Relaxed structures: amorphous SiO2/HfO2 with an oxide layer of 75% Cs and 25% Rb

Each slab has the added oxide between SiO2 below and HfO2 above. Learned potentials melted, quenched and relaxed it. DFT then relaxed only its middle, for up to 12 steps.

A slab (Cs6Hf24O100Rb2Si24), relaxed in r2SCAN:
156
Lattice="10.5 0 0 0 10.5 0 0 0 30" pbc="T T F"
O 8.869 8.301 5.146
O 10.175 5.834 5.267
O 0.759 0.532 5.403
O 0.396 3.266 5.449
O 6.502 7.397 5.393
O 6.655 10.052 5.396
O 6.299 2.237 5.532
O 8.28 4 5.547
O 0.887 8.255 5.708
Si 10.03 7.358 5.834
Si 7.415 8.677 5.79
Si 9.808 4.388 5.941
O 5.803 4.938 5.945
Si 6.811 3.659 6.139
Si 0.844 1.93 6.254
Si 6.358 0.833 6.377
Si 0.954 9.727 6.389
Si 6.037 6.415 6.588
O 2.39 1.992 6.817
O 4.859 0.7 7.093
O 2.43 9.941 7.057
O 4.779 7.23 7.23
O 7.738 0.859 7.276
O 9.678 7.114 7.397
O 7.6 8.695 7.433
O 10.159 9.803 7.411
Si 3.263 0.778 7.527
O 10.222 1.77 7.453
O 9.866 4.404 7.556
O 6.827 3.411 7.735
O 7.197 6.24 7.747
Si 9.21 0.554 7.923
Si 8.287 7.394 8.165
O 2.878 5.903 8.297
O 4.265 3.652 8.554
Si 3.914 7.117 8.573
O 1.63 3.715 8.803
Si 5.831 3.411 8.982
Si 0.08 4.176 8.966
O 3.082 0.913 9.137
Si 2.989 4.491 9.074
O 3.026 8.336 9.169
O 8.902 0.325 9.49
O 5.856 1.947 9.64
O 8.669 7.366 9.729
O 0.067 5.57 9.753
O 4.888 6.702 9.815
O 9.944 3.013 9.888
O 6.395 4.445 10.102
Si 9.999 6.856 10.548
O 0.744 7.903 10.574
Si 2.288 8.338 10.629
Si 2.78 0.846 10.728
O 3.247 4.825 10.665
Si 8.565 0.127 11.098
Si 4.146 6.1 11.14
Si 5.737 1.593 11.206
O 1.587 1.881 11.17
O 2.318 9.85 11.184
Si 0.033 2.453 11.301
O 6.979 0.606 11.483
O 4.223 1.047 11.484
O 3.153 7.317 11.629
Si 6.395 4.419 11.728
O 8.772 9.23 11.744
O 9.549 1.277 11.796
O 5.872 2.933 12.138
O 9.74 6.333 12.062
O 5.296 5.588 12.178
O 10.394 3.709 12.326
O 7.838 4.635 12.37
Si 9.4 4.924 12.846
Cs 5.92 8.835 13.277
Cs 10.465 8.738 13.905
Cs 8.042 2.026 14.444
O 9.532 5.019 14.409
O 7.161 9.928 15.501
O 4.221 9.959 15.65
O 8.503 7.131 15.942
O 7.105 4.329 16.209
Cs 5.143 6.522 16.297
Hf 8.931 5.167 16.422
Hf 5.602 0.196 16.702
O 9.732 10.162 16.667
Hf 8.227 8.824 16.837
O 4.995 2.181 16.864
O 9.746 3.185 16.899
Cs 2.39 3.388 17.114
O 7.435 1.571 17.251
Cs 2.082 9.392 17.347
O 6.289 8.839 17.549
O 0.021 5.632 17.649
Hf 9.435 1.384 17.758
Hf 6.37 3.261 17.767
O 4.926 4.636 18.467
O 7.988 5.139 18.544
O 0.786 1.052 18.663
O 4.946 10.443 18.837
O 8.305 7.987 18.893
O 8.285 0.109 19.158
Hf 9.995 4.503 19.199
O 8.91 2.745 19.382
Hf 6.715 9.279 19.456
O 6.141 2.511 19.902
O 0.964 3.527 19.983
O 3.393 2.626 20.122
Hf 7.692 6.354 20.17
Hf 4.614 1.114 20.429
Hf 4.556 4.325 20.381
Rb 0.107 8.402 20.43
Hf 1.28 1.671 20.486
O 6.229 7.743 20.47
Hf 8.062 1.489 20.596
Rb 3.53 7.955 20.585
O 9.548 5.678 20.765
O 2.807 0.237 20.96
O 6.349 5.139 21.025
O 3.117 5.404 20.999
O 6.425 0.176 21.05
O 9.949 0.716 21.081
O 1.119 1.578 22.664
O 4.623 1.573 22.664
O 8.127 1.577 22.668
O 1.123 6.829 22.676
O 4.625 6.824 22.673
O 8.13 6.826 22.672
O 1.126 4.301 22.872
O 4.622 4.297 22.862
O 8.128 4.3 22.867
O 1.127 9.549 22.864
O 4.628 9.546 22.858
O 8.131 9.549 22.862
Hf 2.877 0.164 23.144
Hf 6.379 0.164 23.147
Hf 9.878 0.168 23.15
Hf 2.876 5.415 23.16
Hf 6.375 5.415 23.153
Hf 9.877 5.418 23.16
Hf 4.623 2.826 24.249
Hf 1.125 2.826 24.254
Hf 8.125 2.829 24.254
Hf 1.128 8.082 24.259
Hf 4.629 8.08 24.254
Hf 8.13 8.08 24.255
O 2.873 1.533 24.615
O 6.375 1.533 24.62
O 9.875 1.536 24.625
O 2.877 6.787 24.63
O 6.38 6.784 24.625
O 9.877 6.788 24.634
O 2.877 3.975 24.687
O 6.372 3.975 24.677
O 9.874 3.977 24.686
O 2.88 9.229 24.677
O 6.379 9.227 24.675
O 9.879 9.231 24.682

A slab (Cs6Hf24O100Rb2Si24), relaxed in r2SCAN:
156
Lattice="10.5 0 0 0 10.5 0 0 0 30" pbc="T T F"
O 4.819 0.511 5.189
O 5.513 8.206 5.341
O 2.461 5.691 5.352
O 10.147 10.12 5.429
O 2.208 0.648 5.517
O 3.628 3.132 5.543
O 5.112 5.533 5.529
O 7.657 6.452 5.494
O 1.726 8.403 5.456
O 7.354 10.024 5.457
O 10.402 6.494 5.723
Si 5.764 9.775 5.784
Si 3.611 1.467 5.865
Si 6.106 6.777 5.933
Si 1.202 9.896 5.935
Si 3.704 4.766 5.955
Si 1.471 6.856 5.99
Si 8.765 9.824 6.273
Si 8.962 6.721 6.465
O 8.879 8.307 6.87
O 5.441 9.821 7.391
O 8.666 0.412 7.463
O 3.866 1.414 7.466
O 6.324 6.992 7.538
O 1.096 9.805 7.54
O 8.414 3.063 7.611
O 3.632 4.993 7.576
O 1.766 6.825 7.599
O 8.94 5.704 7.744
Si 5.03 0.634 8.283
O 6.371 1.542 8.333
Si 7.987 1.631 8.26
Si 3.048 6.274 8.421
Si 8.961 4.293 8.541
O 0.969 1.691 8.642
O 4.09 7.516 8.619
Si 1.076 0.104 8.915
O 0.04 3.918 8.902
Si 5.61 7.036 8.942
O 5.667 5.508 9.559
O 10.307 9.974 9.719
O 4.742 0.263 9.813
O 8.318 1.785 9.855
Si 0.633 2.696 9.887
O 8.202 4.712 9.891
O 2.332 10.405 9.868
O 2.664 5.991 9.963
O 6.397 7.962 9.999
Cs 10.178 7.138 10.222
Si 6.745 4.853 10.602
O 1.674 3.555 10.739
Si 3.52 0.388 10.881
O 6.343 3.352 10.998
O 0.171 1.601 11.075
Si 10.284 0.02 11.27
Si 7.526 2.183 11.309
O 3.473 1.904 11.465
Si 3.22 6.253 11.499
Si 6.174 7.488 11.558
O 6.974 6.037 11.744
O 4.62 7.068 11.695
O 6.692 0.847 11.814
O 8.898 10.071 11.92
Si 2.635 3.235 12.051
O 3.414 4.755 12.11
O 2.152 7.333 12.12
O 0.875 9.678 12.11
O 3.483 9.763 12.054
O 8.507 2.772 12.372
O 6.726 8.662 12.481
Si 7.446 10.18 12.712
Si 2.204 8.922 12.753
O 1.976 2.99 13.443
Cs 10.253 4.943 13.392
O 7.557 10.444 14.241
O 2.178 8.925 14.306
Rb 10.066 1.474 14.476
Cs 6.296 3.141 14.502
Cs 4.494 10.443 15.284
O 8.746 3.906 15.435
Cs 7.492 7.434 15.573
Rb 3.575 4.346 16.477
O 6.147 5.347 17.03
Cs 0.807 8.809 16.984
O 5.588 8.693 17.122
O 5.209 2.107 17.172
Hf 9.223 3.93 17.222
O 10.317 2.284 17.285
O 0.038 5.433 17.271
O 7.608 3.557 18.657
O 2.327 6.959 18.657
O 1.808 0.445 18.771
O 2.166 3.632 18.821
O 7.553 7.237 18.787
Hf 5.911 2.097 18.873
Hf 6.337 5.487 18.874
Hf 5.989 8.738 18.906
O 6.876 0.205 18.974
Hf 0.728 2.081 19.041
Hf 1.019 5.49 19.025
O 10.173 3.936 19.496
O 5.062 4.013 19.557
O 5.066 6.872 19.645
O 4.215 9.243 19.776
O 9.465 9.179 19.858
O 4.319 1.647 20.078
O 9.629 1.613 20.193
O 10.326 6.485 20.172
Hf 3.245 7.382 20.333
Hf 2.927 0.14 20.369
Hf 8.282 0.118 20.45
Hf 3.356 3.509 20.449
Hf 8.677 7.431 20.444
Hf 8.538 3.51 20.526
O 2.395 5.401 20.84
O 7.579 5.353 20.806
O 1.913 2.009 20.943
O 7.194 2.015 20.95
O 2.005 8.907 20.986
O 7.157 8.908 20.999
O 3.223 0.194 22.575
O 8.478 0.191 22.593
O 3.221 3.681 22.574
O 8.474 3.681 22.592
O 3.217 7.18 22.574
O 8.469 7.185 22.592
O 0.694 0.183 22.78
O 5.949 0.186 22.784
O 0.691 3.681 22.779
O 5.948 3.683 22.785
O 0.689 7.18 22.775
O 5.943 7.185 22.778
Hf 1.809 1.933 23.061
Hf 7.063 1.934 23.078
Hf 1.805 5.431 23.058
Hf 7.059 5.434 23.074
Hf 1.804 8.932 23.057
Hf 7.058 8.934 23.075
Hf 4.471 0.186 24.163
Hf 9.728 0.181 24.175
Hf 4.468 3.683 24.165
Hf 9.726 3.679 24.175
Hf 4.467 7.183 24.163
Hf 9.723 7.179 24.174
O 3.178 1.938 24.536
O 3.174 5.434 24.531
O 8.428 5.432 24.548
O 3.175 8.935 24.526
O 8.428 8.934 24.549
O 0.375 1.93 24.595
O 5.618 1.933 24.597
O 8.432 1.933 24.554
O 0.371 5.43 24.593
O 5.614 5.436 24.592
O 0.371 8.928 24.59
O 5.613 8.934 24.594

A slab (Cs6Hf24O100Rb2Si24), relaxed in r2SCAN:
156
Lattice="10.5 0 0 0 10.5 0 0 0 30" pbc="T T F"
O 3.666 2.724 5.245
O 3.032 5.545 5.169
O 1.016 7.548 5.203
O 10.329 9.98 5.394
O 8.821 7.913 5.47
O 4.324 0.111 5.63
O 6.169 8.656 5.594
O 1.853 0.997 5.777
O 6.963 6.157 5.834
O 3.54 8.05 5.831
O 9.912 2.078 5.89
Si 3.625 4.202 5.935
Si 2.386 6.914 5.851
Si 10.304 8.427 5.872
Si 3.38 1.358 6.097
Si 7.364 7.682 6.137
Si 0.332 0.782 6.212
Si 4.714 9.126 6.175
O 7.902 3.769 6.322
O 5.187 4.408 6.302
O 10.488 4.592 6.614
Si 6.7 4.818 6.679
Si 9.413 3.357 6.757
O 2.556 3.998 7.158
O 1.871 6.428 7.334
O 10.494 8.426 7.502
Si 1.29 4.928 7.57
O 3.558 1.579 7.704
O 7.48 7.823 7.737
O 0.295 0.471 7.816
O 4.841 9.188 7.776
O 9.469 2.91 8.318
O 6.757 5.049 8.291
Si 10.331 9.633 8.591
O 4.723 3.605 8.918
O 8.779 9.816 8.989
Si 4.202 2.115 9.07
O 0.829 4.59 9.097
Si 7.763 8.545 9.14
Si 5.088 9.789 9.241
O 5.287 0.912 9.382
Si 5.545 4.965 9.397
O 4.637 6.215 9.546
Si 10.065 3.676 9.643
O 0.75 9.07 9.789
O 6.45 9.161 9.824
O 3.113 2.092 10.292
O 8.472 7.614 10.266
O 3.908 9.363 10.262
O 9.103 4.7 10.486
O 10.486 2.603 10.777
O 6.242 4.42 10.782
O 1.254 0.46 11.376
Si 0.907 9.404 11.351
Cs 2.748 5.559 11.455
Si 2.521 1.441 11.631
Si 8.799 7.932 11.82
Si 3.69 9.375 11.856
Cs 7.177 1.172 12.057
Si 9.099 4.962 12.097
O 2.204 8.679 12.058
O 10.018 8.988 12.067
O 3.627 0.451 12.335
Si 0.209 2.665 12.446
Si 6.172 4.744 12.363
O 5.986 6.374 12.495
O 9.282 6.535 12.463
O 1.877 2.557 12.609
O 7.501 8.533 12.58
O 4.812 8.675 12.743
O 10.411 4.271 12.762
O 7.759 4.427 12.824
O 5.13 3.938 13.198
Si 6.144 7.808 13.182
O 9.847 1.716 13.328
O 6.238 7.726 14.776
O 6.533 0.223 15.258
Cs 3.242 0.656 15.497
Cs 6.77 3.042 15.482
Rb 9.584 0.356 15.693
Cs 3.669 6.134 15.716
Cs 9.822 6.657 15.856
Hf 6.363 9.17 16.243
O 1.076 8.901 16.536
O 4.118 3.032 16.852
O 4.536 8.707 16.92
O 8.109 8.571 16.96
Rb 1.155 3.547 17.537
O 9.452 2.264 18.326
O 9.399 5.011 18.393
Hf 1.099 9.118 18.395
O 6.476 2.263 18.485
Hf 4.711 3.569 18.546
O 6.38 4.86 18.473
O 3.216 5.022 18.456
O 9.871 10.265 18.543
O 2.797 10.424 18.501
O 6.345 9.85 18.561
Hf 8.366 8.918 18.903
Hf 4.311 8.992 18.852
Hf 8.07 3.484 18.965
O 10.172 7.737 18.988
O 2.543 7.834 19.11
O 4.881 7.313 19.784
O 4.389 2.105 19.926
Hf 6.34 0.934 20.034
Hf 9.892 1.161 20.034
O 1.146 2.215 19.971
Hf 2.972 6.09 20.04
Hf 9.736 6.071 19.992
O 7.875 7.294 19.954
Hf 6.329 6.02 20.141
Hf 2.678 1.036 20.205
O 8.07 2.157 20.495
O 1.095 5.362 20.465
O 8.071 10.16 20.529
O 8.084 4.819 20.616
O 4.625 4.854 20.62
O 4.6 10.15 20.568
O 1.071 10.169 20.581
O 2.832 0.828 22.233
O 6.339 0.83 22.227
O 9.842 0.825 22.236
O 2.828 6.076 22.233
O 6.337 6.075 22.229
O 9.833 6.075 22.233
O 9.832 3.547 22.422
O 2.832 3.551 22.421
O 6.335 3.554 22.422
O 2.836 8.803 22.424
O 6.34 8.805 22.413
O 9.842 8.8 22.424
Hf 1.081 4.67 22.715
Hf 4.583 4.671 22.715
Hf 8.086 4.672 22.716
Hf 1.089 9.923 22.722
Hf 4.589 9.923 22.711
Hf 8.093 9.923 22.711
Hf 2.834 2.087 23.814
Hf 6.336 2.088 23.811
Hf 9.835 2.086 23.817
Hf 2.833 7.337 23.813
Hf 6.336 7.34 23.806
Hf 9.835 7.335 23.814
O 1.089 0.798 24.194
O 4.59 0.799 24.178
O 8.087 0.799 24.18
O 1.083 3.239 24.242
O 4.583 3.24 24.241
O 8.084 3.24 24.246
O 1.083 6.046 24.185
O 8.086 6.049 24.185
O 4.584 6.051 24.179
O 1.086 8.488 24.249
O 4.589 8.49 24.236
O 8.084 8.491 24.236

A slab (Cs6Hf24O100Rb2Si24), relaxed in r2SCAN:
156
Lattice="10.5 0 0 0 10.5 0 0 0 30" pbc="T T F"
O 9.397 2.346 5.094
O 0.727 4.237 5.127
O 8.346 4.826 5.101
Si 9.644 3.925 5.495
O 1.41 1.772 5.563
O 10.32 10.194 5.584
O 6.551 6.678 5.707
O 3.377 3.662 5.771
Si 10.37 1.303 5.88
Si 1.814 3.294 5.974
O 2.364 9.515 6.088
Si 7.235 5.285 6.217
O 4.699 8.564 6.312
O 6.019 4.172 6.362
Si 0.819 9.331 6.539
O 4.219 6.012 6.632
Si 5.361 7.169 6.699
Si 4.443 4.417 6.755
O 0.429 7.787 6.868
O 9.6 4.135 7.082
Si 3.451 9.07 7.217
O 9.992 1.498 7.461
O 1.483 3.366 7.572
O 7.773 5.666 7.727
O 0.869 9.965 8.039
O 2.749 7.837 8.054
Si 0.24 4.218 8.201
Si 1.226 7.245 8.216
O 5.928 7.349 8.227
O 4.053 10.207 8.22
O 4.112 3.984 8.279
O 0.948 5.666 8.312
Si 10.428 0.563 8.714
Si 7.386 6.854 8.884
O 7.757 8.485 9.264
O 9.002 0.239 9.416
O 6.154 0.107 9.587
O 0.582 7.848 9.606
O 10.236 3.752 9.661
O 8.807 6.413 9.651
Si 4.69 9.88 9.724
Si 4.355 3.531 9.771
O 0.991 1.069 9.916
O 3.511 2.174 9.921
Si 7.637 9.96 9.892
O 5.981 3.478 10.07
O 6.433 6.132 10.37
Si 9.911 7.177 10.515
O 5.019 8.441 10.472
Si 2.485 1.166 10.628
O 3.411 10.315 10.657
O 3.728 4.605 10.771
Si 9.886 4.431 11.102
Si 6.682 4.554 11.072
O 8.259 4.282 11.328
O 0.045 5.9 11.284
Si 5.612 7.267 11.42
O 7.701 10.046 11.517
O 9.415 8.185 11.661
O 2.221 1.507 12.191
O 0.155 3.69 12.312
O 4.438 6.554 12.256
O 5.854 4.643 12.432
Si 4.039 4.837 12.367
O 6.833 7.752 12.37
Si 8.114 8.794 12.51
Cs 2.042 8.245 12.634
Rb 9.894 1.032 12.694
O 2.484 5.214 12.953
O 4.026 3.277 13.098
Si 1.102 4.472 13.495
Si 2.883 2.221 13.551
O 8.543 9.242 13.937
O 1.657 3.08 14.206
O 0.274 5.381 14.46
O 3.313 1.123 14.614
Cs 7.831 5.642 14.883
O 2.978 8.614 15.197
Cs 6.828 1.576 16.064
Cs 2.926 6.039 16.057
Hf 3.172 10.225 16.121
Cs 10.284 8.026 16.311
Cs 0.054 2.414 16.628
O 4.872 10.351 17.08
O 1.544 10.209 17.216
O 8.099 4.157 17.252
Rb 5.08 4.736 18.3
O 2.71 3.414 18.812
O 2.811 6.174 18.914
O 10.292 6.166 18.935
O 7.141 6.271 18.884
O 6.842 1.024 18.976
O 10.347 3.624 19.021
Hf 8.618 4.884 18.968
O 9.982 8.944 18.965
O 10.073 0.933 19.093
Hf 5.022 10.27 19.111
O 3.144 0.741 19.152
Hf 1.274 10.222 19.271
O 3.985 8.662 19.403
O 6.653 8.988 19.38
Hf 1.432 4.793 19.522
Hf 8.4 10.075 19.632
O 8.205 3.396 20.34
O 4.972 3.244 20.424
Hf 3.146 2.3 20.468
Hf 3.179 7.293 20.507
Hf 6.872 7.292 20.541
Hf 10.21 7.493 20.537
O 1.496 8.616 20.474
Hf 6.606 2.2 20.649
Hf 10.162 2.32 20.596
O 5.053 0.716 21.013
O 1.335 0.919 20.978
O 1.443 3.434 21.032
O 8.559 6.102 21.036
O 5.022 6.463 21.002
O 8.526 8.638 21.001
O 8.467 0.928 21.116
O 1.392 6.143 21.103
O 3.217 2.059 22.704
O 6.717 2.061 22.705
O 10.211 2.063 22.707
O 3.216 7.311 22.716
O 6.718 7.313 22.718
O 10.21 7.315 22.719
O 3.219 4.786 22.908
O 6.721 4.786 22.91
O 10.219 4.788 22.912
O 3.218 10.033 22.902
O 6.72 10.033 22.905
O 10.218 10.035 22.905
Hf 1.468 0.649 23.188
Hf 4.97 0.648 23.188
Hf 8.468 0.651 23.19
Hf 1.469 5.901 23.202
Hf 4.971 5.9 23.201
Hf 8.469 5.904 23.205
Hf 3.219 3.31 24.291
Hf 6.72 3.31 24.293
Hf 10.219 3.312 24.294
Hf 3.219 8.566 24.297
Hf 6.719 8.566 24.299
Hf 10.218 8.568 24.3
O 1.468 2.018 24.658
O 4.969 2.017 24.66
O 8.467 2.018 24.665
O 1.472 4.458 24.724
O 4.969 4.457 24.723
O 8.47 4.459 24.726
O 1.466 7.272 24.672
O 4.968 7.271 24.673
O 8.466 7.272 24.68
O 1.47 9.713 24.719
O 4.967 9.713 24.72
O 8.469 9.715 24.722

A slab (Cs6Hf24O100Rb2Si24), relaxed in r2SCAN:
156
Lattice="10.5 0 0 0 10.5 0 0 0 30" pbc="T T F"
O 9.19 0.723 5.1
O 6.332 1.3 5.079
O 3.861 0.31 5.243
O 1.359 10.039 5.326
O 3.289 8.157 5.506
O 3.444 5.372 5.659
Si 7.74 1.018 5.854
Si 4.929 1.329 5.933
Si 2.856 9.693 5.888
Si 10.483 0.13 5.971
O 4.402 2.863 6.013
Si 3.821 6.833 6.285
O 5.456 6.79 6.302
Si 3.469 4.04 6.608
O 7.414 4.981 6.572
O 7.447 10.14 6.635
O 1.947 3.514 6.658
O 8.003 7.577 6.668
O 0.426 1.409 6.841
O 7.867 2.301 6.84
O 9.841 3.925 6.806
O 9.927 9.384 6.844
Si 6.879 6.454 6.997
Si 0.567 2.962 7.232
Si 8.284 3.799 7.268
Si 8.409 9.022 7.273
O 5.157 0.792 7.466
O 3.045 9.826 7.519
O 3.082 6.84 7.763
O 3.98 4.497 8.113
O 5.314 8.679 8.287
Si 4.472 10.071 8.292
O 6.716 6.516 8.616
O 0.556 2.949 8.851
O 8.104 3.951 8.86
O 8.279 9.181 8.865
Si 3.38 5.817 8.951
Si 5.69 7.514 9.38
O 0.164 0.248 9.582
O 4.307 0.332 9.748
O 0.441 7.912 9.717
O 10.117 5.259 9.902
O 2.082 5.71 9.89
O 4.498 6.539 9.889
Si 0.499 1.803 10.006
Si 9.071 4.059 10.184
Si 0.789 9.393 10.333
Si 0.652 6.402 10.379
Si 7.954 8.582 10.428
O 2.401 9.492 10.378
O 6.327 8.426 10.533
O 2.01 1.654 10.64
Si 3.088 0.393 10.85
O 9.764 2.625 10.772
O 8.46 7.115 10.92
O 8.002 4.476 11.301
O 8.425 9.696 11.491
O 0.46 9.604 11.877
Si 7.829 5.971 12.031
O 0.701 6.604 11.964
Rb 7.409 1.832 12.23
Cs 4.365 3.881 12.261
O 3.558 0.484 12.36
O 6.35 6.201 12.433
Si 9.562 9.7 12.732
Cs 3.764 7.456 12.905
O 9.002 5.807 13.171
Si 10.29 6.788 13.375
O 9.57 8.257 13.473
O 9.477 0.44 13.674
Si 3.951 0.454 14.029
O 5.348 1.362 13.957
O 0.739 6.468 14.567
O 4.098 9.486 14.562
Cs 0.047 3.336 14.817
O 2.947 1.356 14.968
O 5.024 3.83 14.961
Si 5.762 2.452 15.146
O 7.389 2.429 15.235
Cs 0.531 9.717 15.786
O 5.433 1.783 16.669
Cs 2.35 6.299 16.726
Hf 3.324 1.677 17.003
Cs 5.621 9.062 17.054
Hf 7.778 1.956 17.191
O 2.212 3.303 17.186
O 9.028 3.465 17.328
O 8.439 0.167 17.629
O 2.752 10.448 17.726
Rb 5.442 4.53 17.828
O 3.725 2.33 18.948
O 0.281 7.966 18.899
O 3.599 8.008 18.918
O 7.609 8.096 18.878
O 7.356 2.672 19.019
O 0.302 2.545 19.13
O 0.365 10.429 19.114
Hf 2.091 3.69 19.217
Hf 9.096 9.389 19.17
Hf 9.257 3.887 19.322
Hf 2.043 9.239 19.292
O 0.511 5.065 19.435
O 3.168 5.26 19.613
O 5.737 5.914 19.928
O 5.643 0.355 20.135
O 8.732 5.646 20.221
Hf 0.126 6.758 20.517
Hf 4.021 6.855 20.48
Hf 7.199 7.045 20.516
O 8.825 0.292 20.57
Hf 0.331 1.278 20.623
O 2.325 0.141 20.69
Hf 4.022 1.37 20.662
Hf 7.144 1.526 20.66
O 2.055 2.715 21.047
O 1.958 7.799 20.986
O 9.151 8.117 21.038
O 9.098 2.793 21.061
O 5.527 2.714 21.167
O 5.557 8.113 21.165
O 0.308 1.586 22.725
O 3.805 1.587 22.727
O 7.307 1.586 22.726
O 0.309 6.837 22.729
O 3.806 6.836 22.73
O 7.304 6.838 22.73
O 0.305 4.108 22.918
O 3.806 4.108 22.923
O 7.307 4.108 22.921
O 0.306 9.357 22.921
O 3.809 9.36 22.919
O 7.305 9.358 22.924
Hf 2.055 2.99 23.211
Hf 5.556 2.991 23.211
Hf 9.056 2.99 23.21
Hf 2.057 8.241 23.213
Hf 5.555 8.239 23.216
Hf 9.056 8.24 23.215
Hf 0.307 0.325 24.307
Hf 3.808 0.325 24.308
Hf 7.307 0.323 24.309
Hf 0.307 5.574 24.308
Hf 3.805 5.574 24.311
Hf 7.306 5.574 24.309
O 2.055 1.614 24.683
O 5.557 1.608 24.678
O 9.056 1.61 24.679
O 2.053 4.423 24.737
O 5.557 4.419 24.74
O 9.057 4.421 24.738
O 2.056 6.864 24.686
O 5.553 6.859 24.686
O 9.056 6.861 24.683
O 2.058 9.674 24.736
O 5.555 9.668 24.745
O 9.057 9.67 24.741

A slab (Cs6Hf24O100Rb2Si24), relaxed in r2SCAN:
156
Lattice="10.5 0 0 0 10.5 0 0 0 30" pbc="T T F"
O 3.067 4.83 5.074
O 4.667 7.1 5.143
O 5.625 4.54 5.194
O 2.52 8.545 5.27
O 5.421 1.825 5.455
O 1.335 2.779 5.484
O 0.708 10.421 5.527
Si 4.436 5.567 5.588
O 0.04 7.7 5.604
O 4.965 9.688 5.587
O 9.241 5.176 5.715
Si 4.02 8.399 5.879
O 3.071 0.876 5.976
O 7.597 3.036 5.953
Si 1.106 8.886 5.987
Si 1.522 1.25 6.09
Si 5.995 3.208 6.059
Si 2.011 4.146 6.116
Si 4.64 0.647 6.221
Si 10.241 6.297 6.382
O 1.077 5.396 6.57
Si 8.636 4.002 6.684
O 4.352 5.691 7.209
O 9.753 3.099 7.425
O 2.792 3.655 7.47
O 3.855 8.33 7.509
O 1.115 1.322 7.635
O 5.402 3.393 7.583
O 1.316 8.785 7.614
O 5.012 0.699 7.805
O 7.817 4.798 7.84
O 9.558 6.74 7.802
Si 4.153 4.334 8.068
Si 10.461 2.067 8.443
Si 2.661 8.774 8.531
Si 8.626 5.834 8.77
O 2.931 10.252 9.123
Si 4.303 0.583 9.235
O 9.515 0.972 9.214
O 0.716 2.887 9.632
O 4.17 4.754 9.603
O 9.467 4.862 9.748
O 7.707 6.758 9.717
O 2.712 7.779 9.804
O 3.919 2.043 9.862
O 5.375 10.424 10.24
Cs 7.182 2.569 10.578
O 0.222 9.435 10.591
Si 9.701 0.203 10.703
O 0.191 6.724 11.036
Si 0.667 2.764 11.243
Si 4.519 5.102 11.15
Si 9.831 5.389 11.242
O 5.99 5.684 11.317
Si 7.301 6.652 11.33
Si 3.063 7.74 11.401
O 8.315 10.308 11.357
Si 3.653 2.298 11.462
O 10.323 1.443 11.62
O 3.451 6.176 11.728
Si 0.248 8.227 11.736
O 4.239 8.744 11.838
Si 5.051 10.151 11.838
O 2.145 2.665 11.853
O 4.508 3.633 11.886
O 0.066 4.119 11.93
O 8.44 5.668 12.012
O 7.13 8.026 12.063
O 4.029 0.923 12.213
O 1.797 8.175 12.298
O 9.65 8.427 12.811
O 6.264 10.299 12.808
Si 7.91 9.405 12.91
Rb 1.688 5.446 14.495
Cs 8.155 2.745 14.629
Cs 2.919 1.22 15.18
O 0.17 3.605 15.774
O 6.328 4.507 15.977
O 3.179 3.768 16.401
Cs 6.459 8.373 16.72
Cs 2.471 8.191 17.026
Hf 1.334 3.617 17.256
Hf 4.981 4.302 17.266
O 4.729 1.023 17.367
O 1.344 5.719 17.589
O 1.307 1.59 17.672
O 4.738 6.29 17.691
Cs 8.684 0.963 17.943
O 5.479 2.2 17.921
Rb 8.624 5.585 18.046
O 0.208 9.567 19.023
O 0.256 3.994 19.098
O 6.248 4.511 19.083
O 3.33 9.862 19.205
O 6.464 10.058 19.201
O 3.394 4.549 19.298
Hf 1.525 0.605 19.357
Hf 4.899 0.805 19.44
O 6.851 7.281 19.48
Hf 1.531 5.702 19.565
Hf 5.071 6.183 19.677
O 2.981 7.119 19.83
O 3.068 1.789 19.964
O 8.343 2.484 20.184
O 0.075 6.917 20.211
O 0.388 1.554 20.614
Hf 6.683 8.81 20.744
O 5.35 2.3 20.796
Hf 6.883 3.626 20.809
Hf 10.335 8.751 20.788
Hf 10.081 3.307 20.858
Hf 3.527 3.426 20.931
Hf 3.421 8.746 20.923
O 5.055 7.582 21.178
O 1.604 4.469 21.323
O 8.546 9.504 21.253
O 1.589 9.675 21.338
O 4.983 10.082 21.323
O 8.554 4.71 21.412
O 5.058 4.827 21.385
O 3.306 3.478 23.022
O 6.806 3.479 23.02
O 10.309 3.48 23.021
O 3.306 8.728 23.02
O 6.808 8.729 23.017
O 10.308 8.73 23.019
O 3.308 0.756 23.215
O 6.807 0.756 23.213
O 10.309 0.757 23.214
O 3.308 6.005 23.217
O 6.809 6.005 23.213
O 10.308 6.006 23.214
Hf 1.557 4.892 23.506
Hf 5.057 4.892 23.505
Hf 8.558 4.893 23.505
Hf 1.557 10.143 23.504
Hf 5.057 10.143 23.503
Hf 8.558 10.144 23.502
Hf 3.308 2.228 24.605
Hf 6.808 2.228 24.604
Hf 10.309 2.228 24.603
Hf 3.309 7.478 24.605
Hf 6.809 7.479 24.601
Hf 10.308 7.48 24.604
O 1.559 1.081 25.028
O 5.058 1.083 25.028
O 8.557 1.081 25.027
O 1.555 3.523 24.98
O 5.057 3.524 24.98
O 8.557 3.522 24.977
O 1.558 6.332 25.03
O 5.059 6.334 25.027
O 8.558 6.332 25.029
O 1.556 8.774 24.978
O 5.059 8.774 24.977
O 8.556 8.773 24.975
